Relaxed structures from a DFT study of interstitial H in amorphous In-Ga-Zn oxide (In:Ga:Zn = 3:1:2)

They can include metastable forms and reference structures, such as a clean host or a free molecule. Learned potentials proposed many of the starting structures, and made any amorphous part.

A periodic cell (Ga12HIn36O96Zn24, charge +1), relaxed in r2SCAN:
169
Lattice="12.9333 0 0 0 12.9333 0 0 0 12.9333" pbc="T T T"
O 4.852 8.477 0.057
Ga 0.83 4.437 0.217
O 7.271 6.711 0.271
O 7.122 10.585 0.341
O 8.097 4.088 0.382
O 7.567 0.771 0.64
Zn 3.39 2.525 0.694
In 6.196 4.796 0.848
O 4.359 5.552 0.918
O 10.637 12.599 0.906
Zn 11.254 6.633 1.006
In 8.958 11.352 1.174
O 0.167 0.556 1.285
O 10.703 3.147 1.275
O 12.52 5.273 1.252
O 12.182 8.433 1.294
Ga 12.826 11.652 1.261
Zn 8.506 7.72 1.418
In 1.327 8.734 1.395
Zn 5.919 9.305 1.408
O 1.953 3.659 1.492
O 2.029 6.761 1.477
O 9.721 9.37 1.55
O 1.688 11.002 1.872
In 3.621 11.823 1.983
O 3.122 0.991 2.099
O 5.595 12.64 2.144
In 10.855 1.269 2.244
O 9.681 6.353 2.193
In 9.015 4.234 2.306
Ga 7.245 0.983 2.507
In 3.178 5.374 2.6
O 7.145 8.44 2.688
O 8.775 2.122 2.808
Ga 11.167 9.245 2.809
O 4.736 10.113 2.808
O 12.228 10.767 2.78
O 6.946 4.919 2.915
H 0.917 6.142 2.938
O 8.042 12.136 2.932
In 1.252 1.256 3.009
In 12.341 4.204 2.999
O 12.47 2.254 3.437
Zn 4.185 1.848 3.548
O 6.059 2.041 3.481
O 1.623 8.755 3.502
O 4.266 6.822 3.736
O 0.89 5.654 3.796
In 6.163 11.391 3.8
O 3.958 3.914 3.914
O 10.492 4.412 3.867
In 6.405 6.822 3.856
O 10.631 0.246 4.008
O 11.666 7.838 4.022
In 1.027 10.745 4.121
In 3.673 8.792 4.236
Zn 8.347 9.008 4.155
O 10.02 9.967 4.23
In 10.218 6.393 4.36
O 0.629 12.747 4.574
O 2.514 1.753 4.686
Zn 9.242 2.219 4.698
In 6.255 3.707 4.748
In 9.137 11.954 4.811
O 8.358 7.167 4.873
O 3.066 10.722 4.88
In 0.608 7.616 5.038
O 7.488 10.45 5.174
O 8.054 0.713 5.34
O 5.503 8.384 5.42
O 5.334 12.475 5.393
In 2.564 3.68 5.508
O 8.229 3.759 5.645
In 11.799 0.615 5.706
O 6.174 5.633 5.657
O 0.172 9.737 5.811
Zn 11.179 9.983 5.756
Zn 1.828 0.457 5.997
O 10.687 2.315 6.013
O 2.531 7.623 5.962
Ga 4.088 11.431 6.234
In 4.422 6.67 6.264
O 0.643 3.849 6.354
O 10.587 11.854 6.439
O 10.346 5.928 6.51
O 5.593 2.699 6.552
In 8.093 5.747 6.627
In 6.547 0.852 6.699
O 3.598 4.839 6.826
O 12.833 6.9 6.933
In 6.756 9.294 6.862
O 2.859 12.349 7.205
O 0.29 0.837 7.323
In 12.092 4.901 7.317
O 3.022 2.286 7.434
In 9.287 2.828 7.396
O 4.942 10.374 7.53
Zn 10.941 7.5 7.63
O 10.933 9.388 7.62
O 7.661 7.568 7.71
Zn 1.06 2.573 7.752
Zn 1.683 7.215 7.777
Zn 0.174 9.93 7.755
Ga 4.52 3.516 7.851
O 7.805 10.69 8.141
O 8.088 1.344 8.156
O 4.473 7.581 8.207
Ga 3.607 0.733 8.311
In 9.914 11.103 8.301
O 5.366 0.192 8.365
O 8.485 4.516 8.381
O 11.09 3.406 8.625
O 1.631 8.942 8.738
O 5.44 4.856 8.781
In 3.647 9.403 8.934
O 2.387 5.955 9.083
Zn 0.498 12.817 9.089
O 12.732 11.08 9.23
Ga 4.221 6.127 9.314
O 10.014 6.898 9.266
In 6.125 11.378 9.26
Ga 8.261 7.421 9.441
Zn 10.072 4.876 9.534
O 12.396 5.707 9.487
O 2.31 0.574 9.626
O 1.004 3.33 9.567
O 4.258 2.679 9.713
Zn 7.063 4.366 9.718
O 10.032 12.532 9.741
Zn 12.147 2.526 9.998
In 8.41 0.89 10.113
Ga 1.092 5.157 10.072
O 5.154 9.839 10.338
Zn 2.468 2.446 10.411
O 7.501 6.092 10.543
O 7.765 8.718 10.638
O 2.651 10.809 10.558
Zn 11.398 6.911 10.702
In 0.809 9.853 10.739
O 12.554 0.787 10.781
O 7.165 2.623 10.778
O 7.292 12.158 10.853
O 4.496 6.644 11.025
O 12.16 8.621 10.954
Ga 5.357 2.32 11.169
O 5.023 0.532 11.378
O 10.161 4.639 11.427
Zn 8.011 10.41 11.383
In 3.101 12.662 11.41
In 6.226 7.667 11.605
In 11.001 12.511 11.632
O 9.845 1.706 11.663
O 1.696 5.329 11.806
Zn 3.823 9.796 11.962
O 12.656 3.196 12.141
O 9.751 10.813 12.064
O 2.379 1.594 12.18
Zn 8.755 5.819 12.152
O 2.081 8.746 12.348
Ga 10.784 3.239 12.391
O 10.256 7.219 12.365
Zn 0.476 1.39 12.491
O 12.566 11.04 12.458
Zn 8.107 2.32 12.608
In 3.181 6.827 12.632
In 11.034 9.245 12.569
O 5.116 3.036 12.867
O 4.067 11.512 12.918
In 6.075 12.402 12.85

A periodic cell (Ga12HIn36O96Zn24, charge +1), relaxed in HSE06:
169
Lattice="12.9333 0 0 0 12.9333 0 0 0 12.9333" pbc="T T T"
O 4.884 8.49 0.048
Ga 0.832 4.436 0.217
O 7.284 6.7 0.267
O 8.096 4.093 0.389
O 7.137 10.611 0.352
O 7.5 0.832 0.64
Zn 3.379 2.503 0.675
In 6.207 4.788 0.847
O 4.397 5.59 0.899
O 10.535 12.67 0.858
Zn 11.262 6.635 1.018
O 12.511 5.252 1.249
In 8.969 11.336 1.182
O 0.168 0.514 1.286
O 10.666 3.135 1.266
O 12.198 8.43 1.311
Ga 12.929 11.61 1.265
Zn 8.522 7.708 1.42
In 1.337 8.688 1.42
Zn 5.924 9.314 1.421
O 1.983 3.677 1.46
O 2.037 6.726 1.488
O 9.743 9.376 1.563
O 1.736 10.981 1.891
In 3.647 11.831 1.985
O 3.107 0.98 2.125
In 10.832 1.266 2.238
O 9.687 6.342 2.198
O 5.599 12.649 2.164
In 9.014 4.227 2.309
Ga 7.225 1.001 2.504
In 3.226 5.377 2.57
O 7.156 8.421 2.683
O 8.76 2.127 2.823
Ga 11.186 9.253 2.82
O 4.755 10.13 2.832
O 12.265 10.759 2.775
O 6.946 4.916 2.913
O 8.042 12.142 2.92
In 1.233 1.23 3.017
In 12.326 4.208 2.998
H 0.943 6.107 2.962
O 12.466 2.258 3.373
O 6.041 2.057 3.495
O 1.634 8.747 3.51
Zn 4.156 1.885 3.557
O 4.291 6.838 3.708
O 0.853 5.639 3.822
In 6.174 11.414 3.811
O 3.925 3.937 3.91
O 10.491 4.425 3.862
In 6.416 6.815 3.853
O 10.638 0.245 4.004
O 11.664 7.841 4.035
Zn 8.354 9.005 4.147
In 1.048 10.736 4.136
In 3.688 8.786 4.24
O 10.028 9.975 4.23
In 10.226 6.394 4.357
O 0.634 12.738 4.582
O 2.466 1.799 4.685
Zn 9.224 2.189 4.712
In 6.275 3.704 4.761
In 9.141 11.953 4.788
O 8.369 7.157 4.866
O 3.068 10.693 4.903
In 0.609 7.613 5.04
O 7.491 10.442 5.162
O 8.038 0.68 5.341
O 5.507 8.368 5.427
O 5.342 12.465 5.404
In 2.524 3.726 5.487
O 6.186 5.63 5.65
In 11.789 0.596 5.716
O 8.233 3.759 5.656
O 0.175 9.738 5.808
Zn 11.183 9.993 5.763
O 2.538 7.594 5.941
Zn 1.826 0.488 6.004
O 10.667 2.274 6.021
Ga 4.09 11.432 6.237
In 4.433 6.664 6.259
O 0.638 3.886 6.384
O 10.569 11.857 6.431
O 10.355 5.941 6.51
O 5.602 2.695 6.554
In 8.104 5.756 6.616
In 6.553 0.856 6.703
O 3.61 4.833 6.795
In 6.755 9.298 6.848
O 12.836 6.928 6.938
O 2.877 12.376 7.189
O 0.279 0.845 7.321
In 12.099 4.942 7.34
O 3.016 2.289 7.432
In 9.299 2.845 7.399
O 4.944 10.362 7.516
Zn 10.927 7.521 7.636
O 10.915 9.41 7.624
O 7.658 7.573 7.701
Zn 1.057 2.584 7.751
Ga 4.505 3.511 7.83
Zn 1.702 7.219 7.77
Zn 0.198 9.924 7.753
O 7.794 10.687 8.128
O 8.107 1.357 8.152
O 4.453 7.562 8.197
Ga 3.618 0.747 8.315
In 9.883 11.113 8.28
O 5.374 0.181 8.351
O 8.484 4.529 8.367
O 11.09 3.428 8.615
O 1.666 8.945 8.737
O 5.4 4.831 8.803
In 3.667 9.394 8.925
O 2.378 5.93 9.07
Zn 0.497 12.818 9.095
O 12.769 11.067 9.23
Ga 4.203 6.122 9.315
O 10.001 6.919 9.276
In 6.133 11.383 9.25
Ga 8.241 7.427 9.439
Zn 10.064 4.888 9.531
O 12.395 5.716 9.483
O 2.323 0.548 9.624
O 0.995 3.324 9.58
O 4.251 2.635 9.699
Zn 7.055 4.366 9.696
O 10.013 12.497 9.752
Zn 12.133 2.53 10.007
In 8.41 0.885 10.101
Ga 1.084 5.152 10.07
O 5.121 9.899 10.313
Zn 2.459 2.417 10.404
O 7.498 6.089 10.537
O 7.706 8.721 10.623
O 2.628 10.804 10.618
Zn 11.39 6.93 10.702
In 0.812 9.855 10.739
O 12.523 0.775 10.785
O 7.152 2.617 10.757
O 7.297 12.157 10.839
O 4.476 6.68 11.012
O 12.201 8.609 10.998
Ga 5.352 2.312 11.161
O 5.028 0.528 11.389
O 10.177 4.651 11.424
Zn 8.015 10.402 11.396
In 3.122 12.651 11.408
O 9.829 1.735 11.622
In 6.228 7.631 11.624
In 10.98 12.501 11.644
O 1.676 5.342 11.802
Zn 3.828 9.799 11.979
Zn 8.764 5.819 12.149
O 9.765 10.78 12.069
O 2.368 1.556 12.175
O 12.646 3.185 12.154
Ga 10.775 3.243 12.391
O 10.262 7.235 12.38
O 2.098 8.725 12.394
Zn 0.462 1.374 12.493
O 12.558 11.036 12.482
Zn 8.104 2.334 12.582
In 3.174 6.823 12.627
In 11.061 9.244 12.589
O 5.095 3.061 12.841
O 4.09 11.524 12.931
In 6.086 12.41 12.853

A periodic cell (Ga12HIn36O96Zn24, charge -1), relaxed in r2SCAN:
169
Lattice="12.9333 0 0 0 12.9333 0 0 0 12.9333" pbc="T T T"
O 4.146 11.446 0.018
O 4.836 8.445 0.064
Ga 0.786 4.358 0.208
O 7.24 6.75 0.238
O 7.124 10.581 0.344
O 8.071 4.134 0.375
O 7.516 0.822 0.626
Zn 3.406 2.702 0.705
In 6.173 4.839 0.871
O 4.281 5.47 0.938
O 10.529 12.675 0.863
Zn 11.264 6.598 1.013
O 10.599 3.1 1.192
In 8.961 11.34 1.171
O 0.087 0.562 1.333
O 12.492 5.212 1.259
O 12.18 8.405 1.294
Ga 12.919 11.64 1.258
O 2.025 6.82 1.41
Zn 8.495 7.727 1.392
In 1.319 8.744 1.394
Zn 5.895 9.318 1.401
O 1.888 3.68 1.565
O 9.727 9.364 1.567
O 1.724 10.999 1.908
In 3.642 11.86 1.982
O 3.116 1.011 2.113
In 10.906 1.3 2.225
O 9.659 6.366 2.182
O 5.618 12.646 2.159
In 9.077 4.229 2.281
Ga 7.229 1.005 2.494
In 3.043 5.462 2.634
O 7.14 8.448 2.677
O 8.758 2.139 2.826
Ga 11.204 9.222 2.802
O 4.749 10.137 2.83
O 12.26 10.752 2.773
O 6.974 4.941 2.914
O 8.058 12.142 2.928
In 1.242 1.294 3.006
In 12.583 4.33 3.126
O 12.473 2.325 3.416
Zn 4.13 1.985 3.531
O 6.034 2.032 3.491
O 1.638 8.754 3.507
O 4.278 6.871 3.699
O 10.621 4.454 3.81
In 6.404 6.828 3.846
In 6.183 11.41 3.813
O 4.015 3.989 3.879
O 10.676 0.249 3.992
O 11.721 7.772 3.993
O 1.24 5.41 4.069
Zn 8.365 9.01 4.121
In 3.691 8.811 4.243
O 10.062 9.93 4.232
In 1.038 10.745 4.159
In 10.215 6.385 4.348
O 0.698 12.771 4.596
O 2.443 1.931 4.679
Zn 9.233 2.19 4.694
In 6.237 3.721 4.719
In 9.178 11.953 4.784
O 8.363 7.177 4.866
O 3.069 10.706 4.929
In 0.682 7.472 4.952
O 7.523 10.444 5.164
O 8.054 0.679 5.341
In 2.36 3.961 5.316
O 5.512 8.384 5.436
O 5.348 12.434 5.436
O 8.241 3.773 5.612
In 11.842 0.622 5.702
O 6.174 5.642 5.654
O 0.188 9.714 5.818
Zn 11.211 9.97 5.764
Zn 1.912 0.591 6.011
O 10.664 2.281 6.011
O 2.55 7.612 5.968
In 4.428 6.661 6.277
Ga 4.075 11.429 6.282
O 0.562 3.817 6.419
O 10.604 11.847 6.427
O 5.638 2.697 6.537
O 10.325 5.926 6.511
In 8.089 5.747 6.613
In 6.543 0.834 6.703
O 3.546 4.82 6.755
O 12.829 6.879 6.887
In 6.766 9.301 6.851
O 2.863 12.385 7.224
O 0.3 0.836 7.33
O 3.043 2.216 7.449
In 9.269 2.829 7.382
In 12.06 4.9 7.361
Zn 10.951 7.499 7.608
O 10.915 9.382 7.622
O 4.934 10.349 7.563
Zn 1.122 2.568 7.741
O 7.657 7.569 7.704
Zn 0.222 9.931 7.743
Ga 4.467 3.489 7.751
Zn 1.657 7.193 7.761
O 8.094 1.327 8.141
O 7.792 10.681 8.145
O 4.469 7.553 8.221
In 9.899 11.097 8.283
O 5.387 0.153 8.391
Ga 3.629 0.721 8.411
O 8.439 4.506 8.367
O 11.04 3.402 8.644
O 5.388 4.829 8.717
O 1.623 8.894 8.732
In 3.648 9.365 8.968
O 2.368 5.928 9.076
Zn 0.522 12.824 9.101
O 10.014 6.879 9.246
O 12.79 11.067 9.229
Ga 4.198 6.091 9.312
In 6.102 11.328 9.284
Ga 8.265 7.407 9.431
O 0.98 3.332 9.546
Zn 10.011 4.864 9.536
O 12.392 5.717 9.479
O 2.306 0.575 9.689
O 4.281 2.637 9.676
Zn 6.996 4.347 9.69
O 9.991 12.489 9.75
Zn 12.142 2.506 9.983
In 8.383 0.883 10.104
Ga 1.073 5.142 10.08
Zn 2.485 2.502 10.388
O 5.251 9.693 10.358
O 7.47 6.08 10.511
O 2.767 10.743 10.469
Zn 11.39 6.918 10.693
O 7.852 8.694 10.663
In 0.854 9.85 10.736
O 12.503 0.768 10.755
O 7.122 2.607 10.755
O 12.175 8.621 10.939
O 7.253 12.155 10.861
O 4.493 6.602 11.023
Ga 5.314 2.29 11.184
O 4.92 0.516 11.42
O 10.142 4.642 11.416
Zn 8.002 10.409 11.384
In 6.203 7.718 11.55
O 9.785 1.709 11.599
In 2.965 12.663 11.554
In 10.969 12.511 11.651
O 1.651 5.309 11.819
Zn 3.834 9.789 11.958
O 12.629 3.125 12.126
Zn 8.725 5.821 12.146
O 9.736 10.793 12.064
O 2.402 1.906 12.187
Ga 10.763 3.207 12.336
O 2.068 8.786 12.33
Zn 0.573 1.28 12.449
O 10.262 7.203 12.369
H 1.405 12.422 12.374
O 12.477 10.966 12.521
Zn 8.074 2.366 12.594
In 3.181 6.81 12.626
In 11.041 9.234 12.565
In 6.068 12.408 12.844
O 5.168 3.056 12.871

A periodic cell (Ga12HIn36O96Zn24, charge -1), relaxed in HSE06:
169
Lattice="12.9333 0 0 0 12.9333 0 0 0 12.9333" pbc="T T T"
O 4.165 11.447 0.032
O 4.865 8.452 0.055
Ga 0.784 4.374 0.196
O 7.25 6.745 0.227
O 8.066 4.136 0.387
O 7.138 10.602 0.357
O 7.459 0.867 0.629
Zn 3.391 2.706 0.676
O 10.464 12.717 0.836
In 6.181 4.843 0.873
O 4.314 5.515 0.942
Zn 11.266 6.607 1.022
O 10.571 3.083 1.187
In 8.975 11.324 1.182
O 0.083 0.535 1.34
O 12.485 5.205 1.251
O 12.194 8.41 1.305
Ga 0.04 11.619 1.261
O 2.041 6.816 1.409
Zn 8.502 7.716 1.397
In 1.327 8.726 1.408
Zn 5.897 9.327 1.414
O 1.913 3.716 1.528
O 9.744 9.366 1.58
O 1.753 10.986 1.927
In 3.656 11.863 1.981
O 3.097 0.994 2.144
In 10.899 1.293 2.221
O 9.661 6.353 2.183
O 5.616 12.649 2.179
In 9.078 4.221 2.284
Ga 7.216 1.019 2.493
In 3.061 5.466 2.621
O 7.144 8.428 2.676
O 8.748 2.144 2.838
Ga 11.218 9.229 2.812
O 12.289 10.745 2.776
O 6.973 4.942 2.915
O 4.761 10.15 2.852
O 8.057 12.143 2.919
In 1.226 1.26 3.028
In 12.58 4.332 3.109
O 12.48 2.334 3.356
Zn 4.11 2 3.539
O 6.023 2.044 3.5
O 1.645 8.749 3.514
O 4.288 6.88 3.691
O 10.631 4.467 3.798
In 6.405 6.82 3.845
In 6.188 11.429 3.824
O 3.993 4 3.871
O 10.679 0.254 3.993
O 11.723 7.769 3.997
O 1.224 5.406 4.054
Zn 8.368 9.003 4.12
In 3.699 8.809 4.247
O 10.067 9.935 4.235
In 1.053 10.738 4.169
In 10.223 6.383 4.343
O 0.692 12.761 4.611
O 2.407 1.954 4.685
Zn 9.213 2.163 4.708
In 6.246 3.719 4.724
In 9.18 11.951 4.764
O 8.373 7.161 4.855
In 0.685 7.464 4.945
O 3.068 10.683 4.954
O 7.521 10.435 5.153
O 8.041 0.648 5.347
In 2.34 3.98 5.301
O 5.512 8.37 5.441
O 5.357 12.424 5.449
O 8.238 3.77 5.623
O 6.181 5.638 5.649
In 11.825 0.603 5.721
O 0.187 9.731 5.819
Zn 11.212 9.984 5.775
O 2.551 7.586 5.947
Zn 1.905 0.605 6.025
O 10.645 2.247 6.024
In 4.432 6.655 6.268
Ga 4.078 11.431 6.29
O 0.566 3.858 6.439
O 10.581 11.853 6.424
O 5.638 2.689 6.533
O 10.33 5.934 6.508
In 8.098 5.752 6.601
In 6.547 0.836 6.711
O 3.558 4.814 6.721
In 6.761 9.302 6.839
O 12.828 6.899 6.881
O 2.884 12.408 7.22
O 0.288 0.845 7.333
In 9.276 2.843 7.387
In 12.064 4.931 7.37
O 3.034 2.22 7.456
Zn 10.941 7.516 7.607
O 10.883 9.4 7.623
O 4.934 10.339 7.557
Zn 1.113 2.584 7.737
Ga 4.455 3.485 7.729
Zn 1.67 7.194 7.749
O 7.656 7.572 7.692
Zn 0.263 9.938 7.74
O 8.107 1.341 8.144
O 7.779 10.676 8.131
O 4.452 7.537 8.207
In 9.864 11.103 8.265
O 5.396 0.136 8.382
Ga 3.645 0.737 8.425
O 8.437 4.517 8.354
O 11.042 3.422 8.634
O 5.344 4.797 8.747
O 1.657 8.89 8.727
In 3.669 9.358 8.969
O 2.362 5.905 9.057
Zn 0.523 12.825 9.111
O 10.006 6.894 9.249
O 12.837 11.053 9.235
Ga 4.181 6.09 9.31
In 6.11 11.324 9.277
Ga 8.252 7.412 9.423
Zn 10.008 4.876 9.532
O 12.393 5.725 9.473
O 0.976 3.328 9.556
O 2.317 0.548 9.693
O 4.279 2.576 9.664
Zn 6.99 4.346 9.673
O 9.973 12.454 9.761
Zn 12.135 2.514 9.994
In 8.384 0.875 10.098
Ga 1.069 5.141 10.074
O 5.25 9.714 10.337
Zn 2.479 2.473 10.381
O 7.464 6.083 10.499
O 2.774 10.723 10.483
O 7.82 8.697 10.649
O 7.111 2.595 10.743
Zn 11.391 6.942 10.684
In 0.879 9.838 10.732
O 12.48 0.76 10.767
O 7.253 12.154 10.851
O 4.473 6.644 11.008
O 12.213 8.62 10.971
Ga 5.312 2.275 11.18
O 4.914 0.511 11.45
O 10.137 4.643 11.412
Zn 8.008 10.406 11.399
O 9.771 1.726 11.573
In 6.208 7.7 11.555
In 2.969 12.648 11.557
In 10.959 12.496 11.659
O 1.641 5.326 11.807
Zn 3.849 9.792 11.965
O 12.614 3.132 12.13
Zn 8.73 5.825 12.14
O 9.748 10.77 12.077
O 2.386 1.882 12.182
Ga 10.75 3.21 12.339
O 10.274 7.218 12.372
O 2.082 8.785 12.358
H 1.432 12.375 12.397
Zn 0.556 1.282 12.459
O 12.469 10.973 12.541
Zn 8.068 2.377 12.577
In 3.19 6.82 12.63
In 11.067 9.235 12.578
O 5.143 3.094 12.838
In 6.075 12.411 12.851

A periodic cell (Ga12HIn36O96Zn24, charge -1), relaxed in r2SCAN:
169
Lattice="12.9333 0 0 0 12.9333 0 0 0 12.9333" pbc="T T T"
O 4.058 11.516 0.089
O 7.291 6.741 0.242
O 8.057 4.087 0.411
O 7.102 10.556 0.352
Ga 1.073 4.981 0.46
O 7.526 0.788 0.665
Zn 3.329 2.62 0.734
In 6.193 4.791 0.899
Zn 11.213 6.557 1.021
O 10.627 12.524 0.967
O 4.446 5.694 1.137
O 0.011 0.676 1.205
O 10.556 3.044 1.159
O 1.924 6.599 1.154
In 8.953 11.27 1.208
O 12.4 5.121 1.256
O 12.157 8.304 1.317
In 1.367 8.717 1.277
Ga 12.664 11.761 1.262
Zn 5.854 9.29 1.41
Zn 8.467 7.706 1.456
O 1.991 3.815 1.577
O 9.72 9.303 1.561
O 3.182 1.143 2.084
In 3.655 11.925 2.08
O 9.633 6.318 2.184
O 5.637 12.624 2.207
In 10.897 1.308 2.25
In 9.073 4.186 2.3
O 1.624 11.783 2.328
Ga 7.229 0.971 2.536
In 3.088 5.456 2.694
O 7.098 8.435 2.701
O 12.278 10.665 2.702
O 8.765 2.102 2.848
Ga 11.212 9.146 2.805
O 4.734 10.132 2.842
O 6.981 4.92 2.947
O 8.055 12.095 2.938
In 1.258 1.02 3.008
In 12.63 4.222 3.126
O 12.551 2.223 3.407
O 6.047 2.021 3.514
O 1.647 8.733 3.453
Zn 4.136 2.002 3.558
O 10.658 4.393 3.787
O 4.237 6.873 3.764
O 4.049 3.981 3.932
In 6.37 6.804 3.864
In 6.183 11.364 3.856
O 10.676 0.218 3.986
O 1.259 5.399 4.038
O 11.711 7.727 4.019
In 1.027 10.753 4.139
Zn 8.365 8.962 4.156
O 10.056 9.905 4.197
In 10.228 6.316 4.342
In 3.67 8.816 4.274
O 2.435 1.864 4.672
Zn 9.193 2.162 4.723
In 6.236 3.713 4.742
O 8.367 7.123 4.837
In 9.177 11.932 4.779
O 0.604 12.727 4.761
In 0.694 7.475 4.948
O 3.044 10.682 4.976
O 7.54 10.407 5.182
O 8.019 0.64 5.329
In 2.361 3.911 5.3
O 5.491 8.377 5.473
O 5.347 12.353 5.503
O 8.241 3.775 5.617
In 11.816 0.626 5.726
O 6.154 5.643 5.678
O 0.153 9.677 5.746
Zn 11.175 9.956 5.744
Zn 1.887 0.574 6.046
O 10.628 2.265 6.021
O 2.544 7.625 6.022
In 4.414 6.653 6.346
Ga 4.045 11.368 6.344
O 0.55 3.824 6.379
O 10.586 11.841 6.418
O 5.627 2.667 6.532
O 10.331 5.913 6.502
In 8.077 5.757 6.606
In 6.531 0.809 6.716
O 3.52 4.796 6.755
O 12.835 6.888 6.898
In 6.737 9.318 6.878
O 2.831 12.353 7.26
O 0.28 0.902 7.36
In 9.263 2.858 7.401
In 12.074 4.913 7.355
O 3.057 2.199 7.467
Zn 10.95 7.51 7.542
O 10.871 9.384 7.597
Zn 0.236 10.006 7.621
O 4.883 10.297 7.64
Zn 1.141 2.608 7.718
Ga 4.466 3.48 7.741
O 7.707 7.603 7.671
Zn 1.635 7.236 7.803
O 8.075 1.352 8.146
O 7.76 10.73 8.136
O 4.532 7.511 8.323
In 9.89 11.116 8.269
O 5.369 0.18 8.428
Ga 3.601 0.695 8.411
O 8.443 4.545 8.358
O 11.04 3.454 8.621
O 5.428 4.804 8.654
O 1.569 9.036 8.688
O 12.611 11.176 9.04
Zn 0.443 0.004 9.093
O 2.4 5.947 9.084
In 3.599 9.239 9.101
O 10.074 6.953 9.239
In 6.073 11.335 9.29
Ga 4.242 6.021 9.381
Ga 8.311 7.465 9.396
O 1.024 3.311 9.521
Zn 10.014 4.928 9.517
O 12.445 5.728 9.498
O 2.303 0.539 9.717
Zn 7.011 4.394 9.702
O 4.222 2.718 9.761
O 9.921 12.473 9.767
Zn 12.131 2.583 9.992
In 8.321 0.886 10.108
Ga 1.114 5.095 10.074
O 5.065 9.901 10.435
Zn 2.45 2.456 10.455
O 7.57 6.131 10.475
O 7.72 8.781 10.54
In 0.588 10.158 10.62
Zn 11.462 6.954 10.663
O 12.493 0.756 10.751
O 7.111 2.648 10.788
H 1.875 7.905 10.807
O 2.478 10.851 10.867
O 7.222 12.153 10.89
O 2.794 8.103 11.035
O 4.833 6.169 11.104
O 12.438 8.538 11.138
Ga 5.305 2.376 11.218
O 9.964 4.571 11.368
Zn 8.014 10.425 11.396
O 4.954 0.592 11.498
O 9.738 1.623 11.639
In 6.272 7.65 11.55
In 10.909 12.561 11.65
In 3.023 12.726 11.581
O 1.832 5.214 11.755
O 12.477 3.234 11.87
Zn 3.75 9.812 12.041
O 9.764 10.747 12.078
O 2.292 1.67 12.241
Zn 8.739 5.831 12.15
Ga 10.709 3.22 12.306
O 10.318 7.186 12.298
O 12.503 11.092 12.442
Zn 0.363 1.587 12.466
Zn 8.076 2.328 12.624
In 3.426 6.688 12.559
In 11.083 9.2 12.616
O 5.046 3.152 12.885
O 4.834 8.439 12.928
In 6.062 12.397 12.879
